Relaxed surfaces of Sc6IrO12 (R-3)

Miller indices refer to the conventional cell with roughly a = 9.3 Å, c = 8.8 Å. A slab's termination, or an adsorbate's site, needn't be the most stable one. Unless it was free, the lattice is the bulk crystal's, which may come from another functional.

A (0001) slab (6 Ir, 72 O and 36 Sc atoms), relaxed in r2SCAN:
114
Lattice="9.2368 0 0 0 15.9986 0 0 0 22.7799" pbc="T T F"
O 1.143 4.096 7.586
O 7.595 4.961 7.585
O 0.498 6.94 7.585
O 5.761 12.095 7.586
O 2.977 12.96 7.585
O 5.117 14.939 7.585
O 1.833 0.217 7.916
O 8.132 1.479 7.917
O 3.89 6.303 7.917
O 6.451 8.216 7.916
O 3.514 9.478 7.916
O 8.509 14.303 7.917
Sc 0.83 1.97 8.337
Sc 5.911 6.295 8.338
Sc 2.497 7.732 8.338
Sc 5.448 9.969 8.337
Sc 1.293 14.294 8.338
Sc 7.115 15.731 8.338
Ir 0 5.332 8.445
Ir 4.619 13.331 8.445
Sc 3.735 0.528 8.757
Sc 6.912 2.97 8.758
Sc 3.208 4.5 8.757
Sc 8.353 8.528 8.757
Sc 2.293 10.969 8.757
Sc 7.827 12.5 8.757
O 5.69 1.193 8.945
O 2.808 2.475 8.945
O 5.359 4.33 8.946
O 1.071 9.192 8.945
O 7.426 10.474 8.945
O 0.74 12.33 8.946
O 8.734 3.736 9.566
O 1.635 5.697 9.565
O 8.104 6.567 9.565
O 4.116 11.735 9.566
O 6.253 13.696 9.565
O 3.485 14.566 9.564
O 0.762 1.421 10.35
O 5.381 9.42 10.35
O 5.467 6.629 10.35
O 3.007 7.949 10.35
O 0.849 14.628 10.35
O 7.625 15.949 10.35
O 3.828 0.88 10.825
O 6.561 2.875 10.825
O 3.466 4.244 10.825
O 8.447 8.879 10.825
O 1.943 10.875 10.825
O 8.084 12.243 10.825
Sc 5.888 0.985 11.126
Sc 2.528 2.407 11.126
Sc 5.44 4.606 11.126
Sc 1.27 8.984 11.126
Sc 7.146 10.407 11.126
Sc 0.821 12.606 11.126
Ir 0 0 11.39
Ir 4.618 7.999 11.39
Sc 8.415 3.393 11.654
Sc 2.091 5.592 11.654
Sc 7.967 7.014 11.654
Sc 3.797 11.392 11.654
Sc 6.709 13.591 11.654
Sc 3.349 15.014 11.654
O 1.153 3.755 11.955
O 7.294 5.124 11.955
O 0.79 7.12 11.955
O 5.771 11.755 11.955
O 2.676 13.123 11.955
O 5.408 15.119 11.955
O 1.612 0.05 12.43
O 8.388 1.371 12.43
O 3.856 6.579 12.43
O 6.23 8.049 12.43
O 3.77 9.37 12.43
O 8.474 14.578 12.43
O 5.751 1.433 13.215
O 2.984 2.302 13.215
O 5.121 4.264 13.214
O 1.133 9.432 13.215
O 7.602 10.301 13.215
O 0.503 12.263 13.214
O 8.497 3.669 13.834
O 1.81 5.524 13.835
O 8.166 6.806 13.835
O 3.878 11.668 13.834
O 6.429 13.524 13.835
O 3.547 14.805 13.835
Sc 1.41 3.499 14.023
Sc 6.943 5.029 14.023
Sc 0.883 7.471 14.023
Sc 6.028 11.498 14.022
Sc 2.325 13.028 14.022
Sc 5.502 15.47 14.023
Ir 4.618 2.667 14.335
Ir 0 10.666 14.334
Sc 2.122 0.267 14.442
Sc 7.944 1.704 14.442
Sc 3.789 6.029 14.443
Sc 6.74 8.267 14.442
Sc 3.326 9.704 14.442
Sc 8.407 14.028 14.443
O 0.728 1.696 14.863
O 5.723 6.521 14.863
O 2.786 7.782 14.864
O 5.347 9.696 14.863
O 1.104 14.52 14.863
O 7.404 15.782 14.863
O 4.12 1.06 15.195
O 6.26 3.039 15.195
O 3.476 3.904 15.194
O 8.738 9.059 15.195
O 1.642 11.038 15.195
O 8.094 11.903 15.194

A (0001) slab with CO added as an adsorbate (1 C, 6 Ir, 73 O and 36 Sc atoms), relaxed in r2SCAN with the first 58 atoms held:
116
Lattice="9.2368 0 0 0 15.9986 0 0 0 22.7799" pbc="T T F"
O 1.143 4.096 6.336
O 7.595 4.961 6.335
O 0.498 6.94 6.335
O 5.761 12.095 6.336
O 2.977 12.96 6.335
O 5.117 14.939 6.335
O 1.833 0.217 6.666
O 8.132 1.479 6.667
O 3.89 6.303 6.667
O 6.451 8.216 6.666
O 3.514 9.478 6.666
O 8.509 14.303 6.667
Sc 0.83 1.97 7.087
Sc 5.911 6.295 7.088
Sc 2.497 7.732 7.088
Sc 5.448 9.969 7.087
Sc 1.293 14.294 7.088
Sc 7.115 15.731 7.088
Ir 0 5.332 7.195
Ir 4.619 13.331 7.195
Sc 3.735 0.528 7.507
Sc 6.912 2.97 7.508
Sc 3.208 4.5 7.507
Sc 8.353 8.528 7.507
Sc 2.293 10.969 7.507
Sc 7.827 12.5 7.507
O 5.69 1.193 7.695
O 2.808 2.475 7.695
O 5.359 4.33 7.696
O 1.071 9.192 7.695
O 7.426 10.474 7.695
O 0.74 12.33 7.696
O 8.734 3.736 8.316
O 1.635 5.697 8.315
O 8.104 6.567 8.315
O 4.116 11.735 8.316
O 6.253 13.696 8.315
O 3.485 14.566 8.314
O 0.762 1.421 9.1
O 5.467 6.629 9.1
O 3.007 7.949 9.1
O 5.381 9.42 9.1
O 0.849 14.628 9.1
O 7.625 15.949 9.1
O 3.828 0.88 9.575
O 6.561 2.875 9.575
O 3.466 4.244 9.575
O 8.447 8.879 9.575
O 1.943 10.875 9.575
O 8.084 12.243 9.575
Sc 5.888 0.985 9.876
Sc 2.528 2.407 9.876
Sc 5.44 4.606 9.876
Sc 1.27 8.984 9.876
Sc 7.146 10.407 9.876
Sc 0.821 12.606 9.876
Ir 0 0 10.14
Ir 4.618 7.999 10.14
Sc 8.416 3.394 10.403
Sc 2.09 5.593 10.403
Sc 7.967 7.015 10.403
Sc 3.798 11.394 10.402
Sc 6.709 13.594 10.403
Sc 3.358 15.017 10.408
O 1.152 3.757 10.705
O 7.295 5.126 10.703
O 0.79 7.122 10.704
O 5.771 11.753 10.704
O 2.677 13.123 10.704
O 5.412 15.115 10.708
O 1.609 0.056 11.178
O 8.381 1.372 11.176
O 3.857 6.578 11.18
O 6.231 8.051 11.18
O 3.77 9.371 11.18
O 8.481 14.575 11.175
O 5.74 1.418 11.988
O 2.983 2.307 11.964
O 5.129 4.255 11.96
O 1.134 9.436 11.965
O 7.606 10.303 11.966
O 0.501 12.273 11.974
O 8.494 3.672 12.583
O 1.806 5.531 12.583
O 8.165 6.807 12.585
O 3.882 11.672 12.588
O 6.447 13.514 12.58
O 3.539 14.816 12.571
Sc 1.412 3.504 12.773
Sc 6.944 5.03 12.771
Sc 0.883 7.473 12.773
Sc 6.031 11.494 12.77
Sc 2.333 13.036 12.769
Sc 5.508 15.434 12.812
Ir 4.616 2.671 13.088
Ir 0.003 10.666 13.088
Sc 2.118 0.277 13.188
Sc 7.942 1.706 13.185
Sc 3.785 6.032 13.195
Sc 6.739 8.264 13.192
Sc 3.327 9.705 13.192
Sc 8.432 14.011 13.18
O 0.726 1.704 13.611
O 5.722 6.521 13.613
O 2.784 7.786 13.616
O 5.348 9.695 13.615
O 1.116 14.52 13.623
O 7.438 15.777 13.611
O 3.473 3.921 13.937
O 8.741 9.057 13.946
O 1.644 11.035 13.948
O 4.079 1.092 13.973
O 6.256 3.038 13.954
O 8.099 11.9 13.954
C 5.279 14.939 15.316
O 5.304 14.964 16.44

A (0001) slab with CO added as an adsorbate (1 C, 6 Ir, 73 O and 36 Sc atoms, net moment 1 μB), relaxed in r2SCAN with the first 58 atoms held:
116
Lattice="9.2368 0 0 0 15.9986 0 0 0 22.7799" pbc="T T F"
O 1.143 4.096 6.336
O 7.595 4.961 6.335
O 0.498 6.94 6.335
O 5.761 12.095 6.336
O 2.977 12.96 6.335
O 5.117 14.939 6.335
O 1.833 0.217 6.666
O 8.132 1.479 6.667
O 3.89 6.303 6.667
O 6.451 8.216 6.666
O 3.514 9.478 6.666
O 8.509 14.303 6.667
Sc 0.83 1.97 7.087
Sc 5.911 6.295 7.088
Sc 2.497 7.732 7.088
Sc 5.448 9.969 7.087
Sc 1.293 14.294 7.088
Sc 7.115 15.731 7.088
Ir 0 5.332 7.195
Ir 4.619 13.331 7.195
Sc 3.735 0.528 7.507
Sc 6.912 2.97 7.508
Sc 3.208 4.5 7.507
Sc 8.353 8.528 7.507
Sc 2.293 10.969 7.507
Sc 7.827 12.5 7.507
O 5.69 1.193 7.695
O 2.808 2.475 7.695
O 5.359 4.33 7.696
O 1.071 9.192 7.695
O 7.426 10.474 7.695
O 0.74 12.33 7.696
O 8.734 3.736 8.316
O 1.635 5.697 8.315
O 8.104 6.567 8.315
O 4.116 11.735 8.316
O 6.253 13.696 8.315
O 3.485 14.566 8.314
O 0.762 1.421 9.1
O 5.467 6.629 9.1
O 3.007 7.949 9.1
O 5.381 9.42 9.1
O 0.849 14.628 9.1
O 7.625 15.949 9.1
O 3.828 0.88 9.575
O 6.561 2.875 9.575
O 3.466 4.244 9.575
O 8.447 8.879 9.575
O 1.943 10.875 9.575
O 8.084 12.243 9.575
Sc 5.888 0.985 9.876
Sc 2.528 2.407 9.876
Sc 5.44 4.606 9.876
Sc 1.27 8.984 9.876
Sc 7.146 10.407 9.876
Sc 0.821 12.606 9.876
Ir 0 0 10.14
Ir 4.618 7.999 10.14
Sc 8.398 3.376 10.383
Sc 2.105 5.598 10.405
Sc 7.955 7.02 10.389
Sc 3.809 11.383 10.392
Sc 6.728 13.581 10.364
Sc 3.318 15.028 10.397
O 1.136 3.764 10.725
O 7.296 5.127 10.704
O 0.793 7.108 10.743
O 5.778 11.744 10.704
O 5.389 15.08 10.679
O 2.68 13.133 10.751
O 1.641 0.068 11.198
O 8.348 1.388 11.174
O 3.838 6.554 11.188
O 6.255 8.041 11.185
O 3.754 9.401 11.185
O 8.465 14.551 11.175
O 5.705 1.36 11.983
O 3.007 2.386 12.022
O 5.154 4.232 11.983
O 1.11 9.439 11.959
O 7.608 10.284 11.974
O 0.493 12.26 11.973
O 8.431 3.663 12.609
O 8.167 6.795 12.603
O 3.908 11.697 12.609
O 6.448 13.48 12.558
O 1.871 5.475 12.686
O 3.577 14.909 12.7
Sc 5.566 15.326 12.698
Sc 1.272 3.514 12.758
Sc 6.945 5.075 12.756
Sc 0.857 7.496 12.792
Sc 6.038 11.473 12.77
Sc 2.327 12.999 12.799
Ir 4.628 2.645 13.064
Ir 0.002 10.66 13.085
Sc 1.991 0.195 13.216
Sc 7.9 1.65 13.174
Sc 3.779 6.209 13.17
Sc 6.749 8.281 13.178
Sc 3.342 9.75 13.175
Sc 8.414 13.971 13.164
O 0.671 1.685 13.59
O 5.719 6.539 13.63
O 2.757 7.846 13.624
O 5.351 9.693 13.619
O 1.089 14.46 13.641
O 7.407 15.729 13.608
O 8.759 9.044 13.946
O 1.654 11.06 13.927
O 6.193 2.908 14.029
O 8.088 11.881 13.953
O 3.664 1.395 14.43
O 3.354 3.583 14.372
C 3.126 2.452 15.104
O 2.531 2.397 16.134

A (0001) slab with H2O added as an adsorbate (2 H, 6 Ir, 73 O and 36 Sc atoms), relaxed in r2SCAN with the first 38 atoms held:
117
Lattice="9.2368 0 0 0 15.9986 0 0 0 22.7799" pbc="T T F"
O 1.14 4.095 6.336
O 7.592 4.958 6.335
O 0.494 6.939 6.336
O 5.758 12.094 6.337
O 2.973 12.957 6.336
O 5.113 14.937 6.334
O 1.828 0.215 6.666
O 8.129 1.477 6.667
O 3.886 6.302 6.667
O 6.448 8.214 6.666
O 3.511 9.477 6.666
O 8.505 14.301 6.666
Sc 0.826 1.968 7.087
Sc 5.907 6.293 7.088
Sc 2.494 7.732 7.088
Sc 5.445 9.968 7.087
Sc 1.289 14.292 7.088
Sc 7.111 15.729 7.088
Ir 9.233 5.331 7.196
Ir 4.615 13.33 7.196
Sc 3.731 0.527 7.508
Sc 6.909 2.97 7.507
Sc 3.204 4.499 7.507
Sc 8.351 8.525 7.506
Sc 2.291 10.969 7.508
Sc 7.823 12.498 7.507
O 5.685 1.191 7.695
O 2.805 2.473 7.694
O 5.354 4.329 7.695
O 1.068 9.192 7.695
O 7.423 10.473 7.695
O 0.736 12.328 7.696
O 8.73 3.735 8.317
O 1.63 5.695 8.316
O 8.1 6.565 8.315
O 4.113 11.734 8.316
O 6.25 13.697 8.315
O 3.481 14.564 8.315
O 0.753 1.421 9.102
O 5.464 6.629 9.093
O 3.01 7.953 9.098
O 5.382 9.421 9.097
O 0.854 14.628 9.103
O 7.62 15.937 9.096
O 3.823 0.886 9.587
O 6.547 2.874 9.574
O 3.462 4.232 9.582
O 8.453 8.876 9.575
O 1.941 10.874 9.577
O 8.083 12.24 9.574
Sc 5.883 0.984 9.88
Sc 2.517 2.41 9.911
Sc 5.433 4.609 9.878
Sc 1.274 8.981 9.878
Sc 7.147 10.399 9.874
Sc 0.819 12.603 9.876
Ir 9.229 -0.001 10.135
Ir 4.623 7.998 10.136
Sc 8.403 3.39 10.392
Sc 2.093 5.576 10.415
Sc 7.978 7.012 10.405
Sc 3.796 11.391 10.405
Sc 6.707 13.584 10.4
Sc 3.339 15.016 10.401
O 1.127 3.761 10.698
O 7.289 5.128 10.702
O 0.802 7.117 10.71
O 5.772 11.746 10.703
O 2.673 13.124 10.709
O 5.401 15.111 10.701
O 1.611 0.076 11.175
O 8.352 1.358 11.162
O 3.875 6.57 11.17
O 6.239 8.052 11.171
O 3.772 9.368 11.179
O 8.475 14.573 11.178
O 5.714 1.416 11.979
O 2.956 2.371 12.033
O 5.138 4.252 11.971
O 1.138 9.427 11.973
O 7.605 10.29 11.968
O 0.5 12.258 11.963
O 8.465 3.646 12.557
O 1.848 5.513 12.571
O 8.18 6.803 12.582
O 3.879 11.669 12.585
O 6.423 13.514 12.575
O 3.537 14.813 12.59
Sc 1.298 3.527 12.816
Sc 6.948 5.033 12.774
Sc 0.899 7.457 12.777
Sc 6.03 11.49 12.771
Sc 2.319 13.024 12.775
Sc 5.49 15.44 12.766
Ir 4.628 2.678 13.115
Ir 0.002 10.662 13.086
Sc 2.099 0.272 13.186
Sc 7.887 1.673 13.172
Sc 3.816 6.04 13.19
Sc 6.756 8.275 13.184
Sc 3.328 9.703 13.191
Sc 8.403 14.015 13.191
O 0.665 1.641 13.621
O 5.743 6.532 13.607
O 2.796 7.783 13.615
O 5.35 9.693 13.611
O 1.096 14.513 13.611
O 7.378 15.756 13.62
O 1.643 11.043 13.946
O 8.09 11.9 13.941
O 4.083 1.097 13.988
O 6.296 3.003 13.954
O 8.743 9.06 13.952
O 3.652 3.988 14.062
H 2.217 3.948 15.126
O 1.235 3.958 15.079
H 0.958 3.09 15.402

A (0001) slab with H2O added as an adsorbate (2 H, 6 Ir, 73 O and 36 Sc atoms), relaxed in r2SCAN with the first 38 atoms held:
117
Lattice="9.2368 0 0 0 15.9986 0 0 0 22.7799" pbc="T T F"
O 1.14 4.095 6.336
O 7.592 4.958 6.335
O 0.494 6.939 6.336
O 5.758 12.094 6.337
O 2.973 12.957 6.336
O 5.113 14.937 6.334
O 1.828 0.215 6.666
O 8.129 1.477 6.667
O 3.886 6.302 6.667
O 6.448 8.214 6.666
O 3.511 9.477 6.666
O 8.505 14.301 6.666
Sc 0.826 1.968 7.087
Sc 5.907 6.293 7.088
Sc 2.494 7.732 7.088
Sc 5.445 9.968 7.087
Sc 1.289 14.292 7.088
Sc 7.111 15.729 7.088
Ir 9.233 5.331 7.196
Ir 4.615 13.33 7.196
Sc 3.731 0.527 7.508
Sc 6.909 2.97 7.507
Sc 3.204 4.499 7.507
Sc 8.351 8.525 7.506
Sc 2.291 10.969 7.508
Sc 7.823 12.498 7.507
O 5.685 1.191 7.695
O 2.805 2.473 7.694
O 5.354 4.329 7.695
O 1.068 9.192 7.695
O 7.423 10.473 7.695
O 0.736 12.328 7.696
O 8.73 3.735 8.317
O 1.63 5.695 8.316
O 8.1 6.565 8.315
O 4.113 11.734 8.316
O 6.25 13.697 8.315
O 3.481 14.564 8.315
O 0.762 1.424 9.102
O 5.456 6.622 9.109
O 2.995 7.932 9.11
O 5.369 9.415 9.097
O 0.841 14.627 9.097
O 7.623 15.952 9.098
O 3.823 0.879 9.572
O 6.564 2.869 9.574
O 3.463 4.251 9.577
O 8.443 8.877 9.572
O 1.939 10.873 9.571
O 8.078 12.239 9.573
Sc 5.885 0.979 9.865
Sc 2.524 2.412 9.871
Sc 5.438 4.595 9.875
Sc 1.265 8.984 9.871
Sc 7.134 10.399 9.872
Sc 0.815 12.602 9.869
Ir 9.235 0 10.139
Ir 4.608 7.993 10.153
Sc 8.419 3.396 10.408
Sc 2.106 5.606 10.427
Sc 7.961 7.015 10.4
Sc 3.795 11.394 10.396
Sc 6.706 13.589 10.401
Sc 3.345 15.009 10.401
O 1.158 3.768 10.72
O 7.288 5.123 10.704
O 0.786 7.119 10.714
O 5.767 11.756 10.703
O 2.665 13.12 10.698
O 5.404 15.115 10.701
O 1.607 0.039 11.179
O 8.399 1.375 11.183
O 3.862 6.598 11.222
O 6.233 8.064 11.174
O 3.762 9.381 11.18
O 8.466 14.583 11.179
O 2.989 2.272 11.95
O 1.103 9.453 11.947
O 5.77 1.42 11.956
O 5.13 4.209 11.958
O 7.592 10.308 11.967
O 0.483 12.275 11.962
O 8.485 3.672 12.595
O 1.816 5.539 12.625
O 8.152 6.81 12.579
O 3.881 11.688 12.582
O 6.427 13.525 12.585
O 3.542 14.792 12.573
Sc 1.421 3.494 12.781
Sc 6.929 5.033 12.763
Sc 0.854 7.498 12.775
Sc 6.024 11.506 12.772
Sc 2.316 13.033 12.766
Sc 5.499 15.462 12.773
Ir 4.625 2.627 13.064
Ir 9.226 10.677 13.077
Sc 2.128 0.262 13.187
Sc 7.949 1.701 13.192
Sc 6.737 8.278 13.179
Sc 3.322 9.745 13.186
Sc 8.406 14.03 13.191
Sc 3.723 6.118 13.332
O 0.733 1.695 13.612
O 5.723 6.531 13.622
O 2.739 7.855 13.612
O 5.339 9.706 13.62
O 1.102 14.522 13.616
O 7.404 15.781 13.616
O 4.136 1.009 13.927
O 8.734 9.062 13.938
O 1.635 11.057 13.933
O 6.239 3.013 13.967
O 3.427 3.79 13.957
O 8.088 11.907 13.95
H 3.691 4.771 15.44
O 3.638 5.741 15.589
H 4.48 6.012 15.97

A (0001) slab with H2O added as an adsorbate (2 H, 6 Ir, 73 O and 36 Sc atoms), relaxed in r2SCAN with the first 38 atoms held:
117
Lattice="9.2368 0 0 0 15.9986 0 0 0 22.7799" pbc="T T F"
O 1.14 4.095 6.336
O 7.592 4.958 6.335
O 0.494 6.939 6.336
O 5.758 12.094 6.337
O 2.973 12.957 6.336
O 5.113 14.937 6.334
O 1.828 0.215 6.666
O 8.129 1.477 6.667
O 3.886 6.302 6.667
O 6.448 8.214 6.666
O 3.511 9.477 6.666
O 8.505 14.301 6.666
Sc 0.826 1.968 7.087
Sc 5.907 6.293 7.088
Sc 2.494 7.732 7.088
Sc 5.445 9.968 7.087
Sc 1.289 14.292 7.088
Sc 7.111 15.729 7.088
Ir 9.233 5.331 7.196
Ir 4.615 13.33 7.196
Sc 3.731 0.527 7.508
Sc 6.909 2.97 7.507
Sc 3.204 4.499 7.507
Sc 8.351 8.525 7.506
Sc 2.291 10.969 7.508
Sc 7.823 12.498 7.507
O 5.685 1.191 7.695
O 2.805 2.473 7.694
O 5.354 4.329 7.695
O 1.068 9.192 7.695
O 7.423 10.473 7.695
O 0.736 12.328 7.696
O 8.73 3.735 8.317
O 1.63 5.695 8.316
O 8.1 6.565 8.315
O 4.113 11.734 8.316
O 6.25 13.697 8.315
O 3.481 14.564 8.315
O 0.755 1.409 9.095
O 5.464 6.629 9.096
O 3.005 7.937 9.101
O 5.362 9.426 9.093
O 0.86 14.627 9.102
O 7.619 15.935 9.097
O 3.815 0.881 9.581
O 6.531 2.883 9.588
O 3.472 4.233 9.592
O 8.46 8.887 9.574
O 1.94 10.87 9.572
O 8.076 12.235 9.573
Sc 5.879 0.982 9.879
Sc 2.516 2.408 9.869
Sc 5.443 4.619 9.937
Sc 1.279 8.982 9.876
Sc 7.138 10.396 9.874
Sc 0.813 12.603 9.867
Ir 4.621 7.992 10.134
Ir 9.229 15.996 10.138
Sc 8.365 3.409 10.423
Sc 2.094 5.576 10.408
Sc 7.983 7.025 10.393
Sc 3.793 11.383 10.396
Sc 6.701 13.59 10.393
Sc 3.326 15.007 10.4
O 1.118 3.755 10.698
O 7.306 5.159 10.696
O 0.816 7.117 10.715
O 5.769 11.747 10.697
O 2.664 13.111 10.694
O 5.39 15.111 10.701
O 6.242 8.087 11.143
O 1.608 0.076 11.189
O 8.345 1.345 11.165
O 3.892 6.529 11.168
O 3.76 9.351 11.183
O 8.478 14.562 11.169
O 5.679 1.41 11.965
O 2.998 2.447 11.957
O 1.128 9.437 11.975
O 7.585 10.282 11.99
O 0.484 12.256 11.953
O 5.241 4.21 12.107
O 8.441 3.618 12.554
O 1.832 5.495 12.61
O 8.189 6.904 12.566
O 3.871 11.665 12.562
O 6.409 13.517 12.57
O 3.522 14.765 12.577
Sc 1.295 3.511 12.756
Sc 0.914 7.481 12.778
Sc 6.008 11.517 12.765
Sc 2.312 13.002 12.765
Sc 5.47 15.447 12.771
Sc 7.05 5.204 12.891
Ir 4.569 2.62 13.101
Ir 0.002 10.677 13.093
Sc 2.079 0.202 13.221
Sc 7.953 1.639 13.203
Sc 3.823 6.049 13.194
Sc 6.758 8.384 13.155
Sc 3.329 9.713 13.196
Sc 8.392 13.994 13.181
O 5.691 6.687 13.536
O 0.727 1.675 13.599
O 2.794 7.789 13.612
O 5.336 9.748 13.639
O 1.085 14.479 13.634
O 7.391 15.732 13.591
O 4.005 1.004 13.914
O 1.651 11.062 13.938
O 8.088 11.913 13.945
O 8.755 9.097 13.987
O 3.609 3.897 14.065
O 6.236 2.588 14.178
H 6.541 3.476 14.65
O 7.262 4.701 14.876
H 6.825 5.27 15.514

A (0001) slab with H2O added as an adsorbate (2 H, 6 Ir, 73 O and 36 Sc atoms), relaxed in r2SCAN with the first 38 atoms held:
117
Lattice="9.2368 0 0 0 15.9986 0 0 0 22.7799" pbc="T T F"
O 1.14 4.095 6.336
O 7.592 4.958 6.335
O 0.494 6.939 6.336
O 5.758 12.094 6.337
O 2.973 12.957 6.336
O 5.113 14.937 6.334
O 1.828 0.215 6.666
O 8.129 1.477 6.667
O 3.886 6.302 6.667
O 6.448 8.214 6.666
O 3.511 9.477 6.666
O 8.505 14.301 6.666
Sc 0.826 1.968 7.087
Sc 5.907 6.293 7.088
Sc 2.494 7.732 7.088
Sc 5.445 9.968 7.087
Sc 1.289 14.292 7.088
Sc 7.111 15.729 7.088
Ir 9.233 5.331 7.196
Ir 4.615 13.33 7.196
Sc 3.731 0.527 7.508
Sc 6.909 2.97 7.507
Sc 3.204 4.499 7.507
Sc 8.351 8.525 7.506
Sc 2.291 10.969 7.508
Sc 7.823 12.498 7.507
O 5.685 1.191 7.695
O 2.805 2.473 7.694
O 5.354 4.329 7.695
O 1.068 9.192 7.695
O 7.423 10.473 7.695
O 0.736 12.328 7.696
O 8.73 3.735 8.317
O 1.63 5.695 8.316
O 8.1 6.565 8.315
O 4.113 11.734 8.316
O 6.25 13.697 8.315
O 3.481 14.564 8.315
O 0.751 1.431 9.1
O 5.459 6.627 9.1
O 3.001 7.948 9.102
O 5.376 9.413 9.097
O 0.85 14.635 9.094
O 7.619 15.943 9.097
O 3.834 0.887 9.586
O 6.549 2.868 9.583
O 3.456 4.245 9.576
O 8.444 8.877 9.571
O 1.938 10.883 9.579
O 8.091 12.231 9.574
Sc 5.889 0.977 9.914
Sc 2.52 2.409 9.88
Sc 5.431 4.599 9.874
Sc 1.266 8.989 9.872
Sc 7.145 10.4 9.874
Sc 0.822 12.616 9.882
Ir 9.23 0.002 10.131
Ir 4.614 7.997 10.14
Sc 8.405 3.392 10.403
Sc 2.082 5.598 10.405
Sc 7.963 7.015 10.399
Sc 3.794 11.398 10.405
Sc 6.716 13.577 10.389
Sc 3.361 15.028 10.416
O 1.141 3.761 10.71
O 7.287 5.127 10.696
O 0.783 7.129 10.701
O 5.769 11.742 10.7
O 2.679 13.133 10.715
O 5.417 15.091 10.696
O 1.598 0.072 11.173
O 8.343 1.363 11.166
O 3.856 6.572 11.184
O 6.229 8.054 11.177
O 3.769 9.372 11.18
O 8.489 14.563 11.158
O 2.968 2.322 11.969
O 5.148 4.211 11.952
O 1.137 9.443 11.96
O 7.612 10.305 11.966
O 0.508 12.287 11.991
O 5.692 1.368 12.05
O 8.468 3.667 12.582
O 1.783 5.548 12.58
O 8.156 6.802 12.58
O 3.888 11.675 12.589
O 6.476 13.489 12.562
O 3.547 14.856 12.57
Sc 1.395 3.518 12.778
Sc 6.936 5.032 12.762
Sc 0.87 7.483 12.772
Sc 6.034 11.48 12.771
Sc 2.356 13.054 12.78
Sc 5.548 15.345 12.81
Ir 4.583 2.682 13.112
Ir 0.009 10.662 13.091
Sc 2.099 0.3 13.19
Sc 7.923 1.691 13.177
Sc 3.764 6.051 13.204
Sc 6.735 8.257 13.19
Sc 3.322 9.709 13.192
Sc 8.472 13.982 13.163
O 0.702 1.716 13.606
O 5.711 6.518 13.606
O 2.768 7.797 13.626
O 5.346 9.688 13.612
O 1.132 14.521 13.627
O 7.489 15.749 13.608
O 3.455 3.979 13.924
O 8.745 9.046 13.938
O 6.22 3.008 13.99
O 1.648 11.026 13.954
O 8.108 11.888 13.965
O 3.92 1.208 14.085
O 5.188 15.139 15.066
H 4.695 15.991 15.102
H 6.077 15.342 15.385

A (0001) slab with NH3 added as an adsorbate (3 H, 6 Ir, 1 N, 72 O and 36 Sc atoms), relaxed in r2SCAN with the first 38 atoms held:
118
Lattice="9.2368 0 0 0 15.9986 0 0 0 22.7799" pbc="T T F"
O 1.14 4.095 6.336
O 7.592 4.958 6.335
O 0.494 6.939 6.336
O 5.758 12.094 6.337
O 2.973 12.957 6.336
O 5.113 14.937 6.334
O 1.828 0.215 6.666
O 8.129 1.477 6.667
O 3.886 6.302 6.667
O 6.448 8.214 6.666
O 3.511 9.477 6.666
O 8.505 14.301 6.666
Sc 0.826 1.968 7.087
Sc 5.907 6.293 7.088
Sc 2.494 7.732 7.088
Sc 5.445 9.968 7.087
Sc 1.289 14.292 7.088
Sc 7.111 15.729 7.088
Ir 9.233 5.331 7.196
Ir 4.615 13.33 7.196
Sc 3.731 0.527 7.508
Sc 6.909 2.97 7.507
Sc 3.204 4.499 7.507
Sc 8.351 8.525 7.506
Sc 2.291 10.969 7.508
Sc 7.823 12.498 7.507
O 5.685 1.191 7.695
O 2.805 2.473 7.694
O 5.354 4.329 7.695
O 1.068 9.192 7.695
O 7.423 10.473 7.695
O 0.736 12.328 7.696
O 8.73 3.735 8.317
O 1.63 5.695 8.316
O 8.1 6.565 8.315
O 4.113 11.734 8.316
O 6.25 13.697 8.315
O 3.481 14.564 8.315
O 0.761 1.419 9.099
O 5.463 6.635 9.097
O 3.002 7.961 9.107
O 5.367 9.433 9.108
O 0.849 14.625 9.102
O 7.623 15.951 9.098
O 3.824 0.876 9.575
O 6.555 2.878 9.575
O 3.463 4.238 9.575
O 8.439 8.876 9.57
O 1.946 10.87 9.577
O 8.082 12.244 9.571
Sc 5.883 0.988 9.875
Sc 2.527 2.404 9.876
Sc 5.433 4.618 9.873
Sc 1.259 8.986 9.872
Sc 7.137 10.407 9.864
Sc 0.822 12.602 9.874
Ir 9.234 0 10.137
Ir 4.611 8.007 10.155
Sc 8.41 3.393 10.402
Sc 2.089 5.588 10.402
Sc 7.964 7.01 10.397
Sc 3.797 11.366 10.424
Sc 6.705 13.592 10.398
Sc 3.347 15.005 10.401
O 1.149 3.75 10.703
O 7.29 5.121 10.708
O 0.79 7.12 10.699
O 5.766 11.757 10.707
O 2.683 13.109 10.713
O 5.406 15.121 10.701
O 1.61 0.047 11.178
O 8.386 1.371 11.178
O 3.86 6.562 11.172
O 6.239 8.038 11.179
O 3.79 9.351 11.226
O 8.468 14.584 11.176
O 7.61 10.304 11.942
O 5.749 1.433 11.97
O 2.981 2.298 11.97
O 5.116 4.263 11.969
O 1.103 9.444 11.953
O 0.486 12.278 11.956
O 8.493 3.665 12.586
O 1.81 5.518 12.577
O 8.178 6.793 12.59
O 3.885 11.659 12.623
O 6.429 13.532 12.577
O 3.548 14.809 12.585
Sc 1.404 3.497 12.769
Sc 6.942 5.024 12.774
Sc 0.892 7.478 12.759
Sc 6.053 11.504 12.769
Sc 2.322 13.027 12.773
Sc 5.503 15.466 12.768
Ir 4.616 2.667 13.089
Ir 9.222 10.672 13.065
Sc 2.123 0.271 13.185
Sc 7.941 1.701 13.189
Sc 3.792 6.016 13.175
Sc 6.763 8.254 13.179
Sc 8.409 14.025 13.183
Sc 3.378 9.729 13.352
O 0.725 1.694 13.618
O 5.725 6.518 13.624
O 2.783 7.765 13.616
O 5.422 9.706 13.631
O 1.106 14.522 13.619
O 7.406 15.778 13.619
O 8.74 9.061 13.946
O 1.596 11.088 13.945
O 8.065 11.905 13.932
O 4.114 1.065 13.956
O 6.258 3.042 13.951
O 3.473 3.906 13.95
N 3.393 9.774 15.698
H 3.026 8.863 15.951
H 4.333 9.843 16.068
H 2.804 10.478 16.126
